Relaxed crystal structures

Ba3GaN (Pnma), relaxed in r2SCAN:
{"group": "Pnma", "cell": {"a": 7.879, "b": 10.883, "c": 7.786}, "sites": [["Ba", "4c", 0.4951, 0.25, 0.0587], ["Ba", "8d", 0.2759, 0.0289, 0.7203], ["Ga", "4c", 0.0213, 0.25, 0.9917], ["N", "4b", 0, 0, 0.5]]}

Y3AgN (Pnma), relaxed in r2SCAN:
{"group": "Pnma", "cell": {"a": 6.815, "b": 9.429, "c": 6.739}, "sites": [["Y", "4c", 0.0031, 0.25, 0.0841], ["Y", "8d", 0.2433, 0.0438, 0.7426], ["Ag", "4c", 0.4918, 0.25, 0.9894], ["N", "4a", 0, 0, 0]]}
